MgVAsO2F8 (Cm)

MgVAsO2F8 was derived from MgV2O2F8 (C2/m; itself a constructed crystal) by replacing 50% of the V by Nb in an ordered pattern, then replacing Nb by As.

Our DFT code relaxed the cell in r2SCAN+D3(BJ), with our DFT code's soft PAW datasets, plane waves to 500 eV, Gaussian smearing of 0.02 eV. That geometry also served for G0W0@r2SCAN (VASP). A copy was also relaxed with rVV10 (our DFT code).

Computing times, on virtual CPUs of a shared AMD EPYC server
Method | k-points | One run
r2SCAN+D3(BJ) (our DFT code) | 5×5×4 | 86 s on 1 CPU
rVV10 (our DFT code) | 5×5×4 | 57 s on 1 CPU
SCAN (VASP) | 5×5×4 | not given
DD-RSH-CAM (our DFT code) | 3×3×2 | 82 s on 1 CPU
HSE06+D3(BJ) (our DFT code) | 3×3×2 | 63 s on 1 CPU
G0W0@r2SCAN (VASP) | 3×3×2 | not given
One run is the wall time to compute the 13-atom cell from scratch, at fixed geometry with those k-points, plus any analysis of its bands, orbitals and charges, which differs between methods. One run of DD-RSH-CAM (our DFT code) leaves out the run for its permittivity. Semilocal runs correct the energies, forces and stresses of HSE06+D3(BJ) (our DFT code) for a coarse k-mesh, and a single run's time leaves them out.

The G0W0@r2SCAN gap is rough, as its basis and k-mesh aren't fully converged.

The crystal is monoclinic (Cm). Its primitive cell in fractional coordinates:
a, b, c = 5.233, 5.233, 7.727 Å; α, β, γ = 111.72°, 111.72°, 73.45°
O 0.2022 0.2022 0.5175
O 0.7966 0.7966 0.4614
F 0.1345 0.1345 0.8377
F 0.8764 0.8764 0.1614
F 0.4663 0.4663 0.1709
F 0.53 0.53 0.8623
F 0.9555 0.3894 0.168
F 0.0504 0.6014 0.8303
F 0.6014 0.0504 0.8303
F 0.3894 0.9555 0.168
Mg 0.0039 0.0039 0.0075
As 0.296 0.296 0.7494
V 0.6972 0.6972 0.2354

Property | r2SCAN+D3(BJ) | G0W0@r2SCAN | rVV10
Band gap (eV) | 2.49 | 6.43 | 2.17
Formation energy (eV/atom) | −2.653 | n/a | −2.543
Volume per atom (Å³) | 13.84 | n/a | 14.32
Highest TO phonon at Γ (cm⁻¹) | 1129 | n/a | 1068

In r2SCAN+D3(BJ) the gap is nearly direct; the valence edge is mainly O p; the conduction edge is mainly V d. Local-orbital vdW-DF in the program SIESTA has no result, as its relaxation didn't settle in 14 steps.

At 0 K, r2SCAN+D3(BJ) finds no imaginary vibration at the zone centre, though rVV10 finds almost no stiffness against one strain.